Relaxed surfaces of ZrHf4C4 (P-1)

Miller indices refer to the conventional cell with roughly a = 5.7 Å, b = 6.6 Å, c = 7.4 Å, alpha = 102.9°, beta = 82.6°, gamma = 73.2°. A slab's termination, or an adsorbate's site, needn't be the most stable one. Unless it was free, the lattice is the bulk crystal's, which may come from another functional.

A (1-20) slab (40 C, 40 Hf and 10 Zr atoms), relaxed in r2SCAN:
90
Lattice="7.3629 0 0 0.0381 14.7395 0 0 0 24.4632" pbc="T T F"
Zr 6.176 0.396 7.514
C 6.996 2.557 7.548
C 4.079 1.106 7.563
C 2.586 4.043 7.604
Zr 0.461 4.772 7.632
C 1.15 7.039 7.576
C 4.073 8.473 7.587
Hf 1.919 9.244 7.574
C 2.613 11.419 7.575
C 5.56 12.917 7.585
Hf 1.863 1.92 7.687
Hf 4.789 3.218 7.7
Hf 3.244 6.353 7.697
Hf 6.356 7.862 7.698
C 7.059 9.943 7.659
Hf 4.782 10.679 7.707
Hf 0.38 12.057 7.719
Hf 3.465 13.591 7.699
Hf 3.972 1.143 9.946
C 1.858 1.857 9.882
Hf 7.054 2.654 9.902
C 4.805 3.298 9.882
Hf 2.616 4.07 9.867
C 0.384 4.787 9.887
C 3.325 6.289 9.876
C 6.287 7.741 9.887
Hf 4.162 8.455 9.936
Zr 6.973 9.968 9.944
C 4.814 10.689 9.913
Hf 2.619 11.489 9.933
C 0.412 12.148 9.888
Hf 5.566 12.819 9.949
C 3.373 13.634 9.901
Zr 1.193 14.359 9.945
Hf 5.509 5.511 9.968
Hf 1.079 6.917 9.956
C 4.051 1.108 12.222
Hf 1.798 1.747 12.234
C 6.989 2.562 12.218
Hf 4.894 3.27 12.21
Zr 0.339 4.795 12.175
C 5.535 5.525 12.22
Hf 3.34 6.355 12.215
C 1.128 7 12.232
Hf 6.278 7.645 12.248
C 4.083 8.475 12.243
C 2.629 11.438 12.246
Hf 0.457 12.253 12.229
C 5.567 12.892 12.241
Hf 3.387 13.645 12.15
C 1.147 14.37 12.232
Hf 6.232 0.355 12.313
Zr 1.917 9.205 12.288
Hf 4.724 10.73 12.253
Hf 4.052 1.182 14.514
Hf 6.999 2.511 14.53
Zr 2.646 4.032 14.52
Hf 5.456 5.545 14.527
Hf 1.176 7.083 14.508
Hf 4.11 8.489 14.495
Hf 5.646 12.858 14.517
Zr 1.101 14.381 14.518
C 6.246 0.367 14.562
C 1.844 1.852 14.575
C 4.805 3.312 14.55
C 3.331 6.26 14.576
C 6.293 7.711 14.587
C 1.871 9.213 14.576
Hf 7.003 9.93 14.596
C 4.813 10.702 14.581
Hf 2.564 11.346 14.562
C 0.397 12.144 14.581
Hf 1.875 1.944 16.745
Hf 6.153 0.41 16.764
Hf 4.836 3.321 16.756
C 2.559 4.057 16.804
Hf 3.263 6.139 16.765
Hf 6.375 7.647 16.766
Zr 1.794 9.229 16.832
Hf 4.83 10.782 16.764
Hf 0.392 12.081 16.776
C 4.059 1.083 16.878
C 7.006 2.581 16.888
Hf 0.336 4.757 16.889
C 5.546 5.527 16.876
C 1.105 6.962 16.888
C 7.033 9.958 16.859
C 2.622 11.443 16.915
C 5.54 12.894 16.901
Zr 3.442 13.604 16.95

A (22-1) slab (40 C, 40 Hf and 10 Zr atoms), relaxed in r2SCAN:
90
Lattice="7.3497 0 0 -0.0331 14.7066 0 0 0 24.5126" pbc="T T F"
C 0.709 1.478 7.587
C 5.134 2.943 7.58
Hf 7.306 3.735 7.564
C 2.165 4.41 7.578
C 6.609 5.881 7.595
Hf 1.44 6.603 7.59
C 3.625 7.361 7.633
C 0.728 8.82 7.602
C 5.135 10.306 7.62
Zr 4.496 12.426 7.642
C 6.589 13.237 7.607
Hf 5.935 0.843 7.714
Hf 2.88 2.352 7.685
Hf 4.394 5.184 7.726
Hf 5.881 8.054 7.723
Hf 2.925 9.412 7.729
Hf 7.265 10.945 7.695
Zr 1.315 14.038 7.65
C 5.882 0.779 9.894
C 2.914 2.239 9.891
Hf 5.062 2.931 9.917
C 4.394 5.164 9.926
C 5.865 8.081 9.936
C 2.902 9.534 9.92
Hf 5.103 10.318 9.908
C 7.322 11.016 9.903
C 4.377 12.507 9.872
Hf 6.576 13.216 9.878
C 1.425 13.996 9.89
Hf 0.753 1.39 9.962
Zr 2.226 4.431 9.95
Zr 6.56 5.906 9.957
Hf 3.736 7.401 9.991
Hf 0.669 8.912 9.966
Hf 2.177 11.788 10.002
Hf 3.658 14.689 9.969
C 3.663 0.006 12.231
Hf 5.83 0.86 12.223
C 0.712 1.465 12.235
Hf 2.907 2.254 12.153
C 5.132 2.94 12.227
Hf 4.387 5.136 12.171
Hf 2.833 9.52 12.25
Zr 4.314 12.525 12.244
Hf 7.34 3.713 12.342
C 2.189 4.425 12.256
C 6.596 5.909 12.286
C 3.666 7.384 12.277
Hf 5.898 7.99 12.29
C 0.715 8.844 12.281
Zr 0.031 11.031 12.268
C 2.172 11.778 12.256
Hf 1.512 14.036 12.263
Hf 1.471 6.596 12.359
Hf 0.642 1.449 14.521
Hf 0.687 8.867 14.544
Hf 2.168 11.768 14.511
Hf 3.676 14.644 14.546
C 5.863 0.769 14.576
Zr 5.168 2.943 14.556
C 7.334 3.686 14.587
Zr 2.152 4.418 14.562
Hf 6.666 5.919 14.595
C 1.464 6.611 14.622
Hf 3.624 7.46 14.551
C 5.846 8.07 14.619
C 2.92 9.56 14.623
Hf 5.118 10.34 14.635
C 7.317 11.049 14.641
C 4.372 12.54 14.61
Hf 6.591 13.238 14.605
C 1.443 14.022 14.593
Hf 5.846 0.796 16.79
Hf 7.334 3.666 16.787
Hf 1.498 6.497 16.828
Hf 5.793 8.006 16.798
Hf 4.43 12.611 16.818
Hf 1.42 14.144 16.783
C 3.65 0.029 16.911
C 0.753 1.488 16.88
Hf 2.938 2.246 16.923
C 5.118 2.969 16.918
C 2.213 4.439 16.935
Hf 4.421 5.115 16.949
C 6.594 5.906 16.932
C 3.669 7.372 16.926
Zr 3.03 9.518 16.862
C 5.106 10.319 16.906
Zr 7.198 11.13 16.871
C 6.559 13.25 16.893

A (103) slab (40 C, 40 Hf and 10 Zr atoms), relaxed in r2SCAN:
90
Lattice="6.5835 0 0 -0.0664 16.4558 0 0 0 24.5296" pbc="T T F"
Zr 5.813 2.508 7.542
C 0.799 0.826 7.572
C 0.791 4.104 7.619
C 4.108 4.088 7.587
C 0.772 7.416 7.625
C 0.746 10.693 7.618
C 4.066 10.699 7.607
Hf 5.667 12.359 7.589
C 4.044 13.99 7.593
Zr 2.388 5.709 7.654
Hf 5.78 5.68 7.729
Hf 2.343 9.159 7.689
Hf 5.751 9.164 7.723
C 0.729 13.994 7.66
Hf 2.317 15.542 7.691
Hf 2.382 2.505 7.759
Hf 2.406 12.346 7.757
Hf 5.72 15.55 7.754
C 2.423 2.48 9.927
Hf 4.034 4.166 9.922
C 5.728 5.748 9.907
C 2.43 5.755 9.913
Hf 0.78 7.414 9.852
C 2.412 9.06 9.909
C 5.701 9.067 9.903
Hf 4.013 10.646 9.939
C 2.406 12.335 9.93
C 2.38 15.631 9.932
C 5.675 15.614 9.927
Hf 0.836 0.749 9.951
Zr 4.055 0.785 9.979
Hf 0.833 4.185 10.002
Hf 4.073 7.401 10.019
Hf 0.806 10.661 10.005
Zr 0.781 14.003 9.963
Hf 3.979 14.041 9.994
Hf 2.436 2.47 12.165
Hf 5.677 5.685 12.238
C 4.081 7.391 12.24
Zr 2.451 9.078 12.209
Hf 5.613 15.704 12.249
C 0.794 0.821 12.259
C 4.084 0.821 12.279
C 0.787 4.115 12.27
C 4.08 4.115 12.251
Hf 2.485 5.689 12.281
Hf 5.646 9.125 12.263
C 0.757 10.696 12.265
C 4.049 10.696 12.265
Hf 2.452 12.268 12.267
Zr 5.647 12.315 12.321
C 4.017 14.001 12.29
Hf 2.422 15.707 12.292
Hf 5.729 2.467 12.365
Hf 0.748 0.751 14.528
Hf 4.119 7.351 14.535
Hf 0.709 10.732 14.525
Hf 4.026 13.992 14.51
Hf 4.131 0.771 14.607
C 5.741 2.457 14.603
Hf 0.746 4.188 14.579
Zr 4.11 4.152 14.551
C 2.423 5.778 14.602
C 5.719 5.762 14.598
Zr 0.733 7.39 14.567
C 5.693 9.058 14.6
Hf 4.086 10.747 14.59
C 2.398 12.326 14.627
C 5.686 12.332 14.621
C 2.371 15.644 14.623
C 5.668 15.638 14.617
Hf 0.735 13.979 14.678
Hf 5.782 2.431 16.771
Hf 2.378 5.843 16.776
Hf 5.782 5.85 16.838
Hf 5.692 9.047 16.772
Hf 2.347 12.229 16.807
Hf 5.755 12.234 16.841
Hf 2.319 15.712 16.8
C 0.79 0.833 16.91
C 4.056 0.849 16.942
C 0.786 7.398 16.87
C 4.055 7.402 16.937
Hf 2.431 9.034 16.941
C 0.769 10.699 16.912
C 4.033 10.694 16.923
C 0.743 13.977 16.904
Zr 5.711 15.684 16.876
Zr 2.352 2.428 16.987
C 0.782 4.11 16.957

A (110) slab (24 C, 24 Hf and 6 Zr atoms), relaxed in r2SCAN with the first 20 atoms held:
54
Lattice="7.3497 0 0 -2.2213 7.0199 0 0 0 29.1764" pbc="T T F"
Hf 3.591 4.538 11.905
Zr 0.772 5.963 12.386
C 2.923 6.683 12.629
Zr -0.054 0.383 12.873
Hf 4.476 1.808 13.354
C -0.745 2.429 13.606
Hf 1.429 3.227 13.899
C 3.661 3.816 14.094
Hf 5.844 4.52 14.424
C 0.727 5.195 14.593
Hf 2.93 5.959 14.749
C 5.128 6.599 15.072
Hf 2.197 0.218 15.395
C 4.4 0.983 15.551
Hf 6.633 1.658 15.72
C 1.466 2.361 16.051
Hf 3.698 2.951 16.245
C 5.872 3.748 16.538
Hf 0.651 4.37 16.791
Zr 5.181 5.795 17.272
Zr 3.813 6.288 7.615
C -1.594 7 7.836
Zr 2.762 0.577 8.037
Hf 0.039 1.973 8.628
C 2.196 2.564 8.738
Hf 4.41 3.322 9.132
C -0.764 3.93 9.253
Hf 1.433 4.641 9.527
C 3.689 5.338 9.597
Hf -1.465 6.09 9.875
C 0.719 6.759 10.102
Hf 5.137 0.375 10.508
C 0 1.15 10.69
Hf 2.221 1.799 10.894
C 4.415 2.538 11.156
Hf -0.696 3.125 11.42
C 1.471 3.919 11.643
C -0.026 6.502 17.52
Zr 4.372 0.2 17.728
Hf 1.545 1.63 18.194
C 3.675 2.267 18.465
Hf 5.834 3.058 18.748
C 0.727 3.635 19.035
Hf 2.898 4.366 19.365
C 5.126 5.014 19.642
Hf -0.011 5.818 19.627
C 2.197 6.483 19.885
Hf 6.593 0.122 20.171
C 1.437 0.815 20.403
Hf 3.689 1.436 20.53
C 5.886 2.166 20.984
Hf 0.806 2.74 21.031
C 3.006 3.403 21.346
Hf 5.001 4.005 21.585
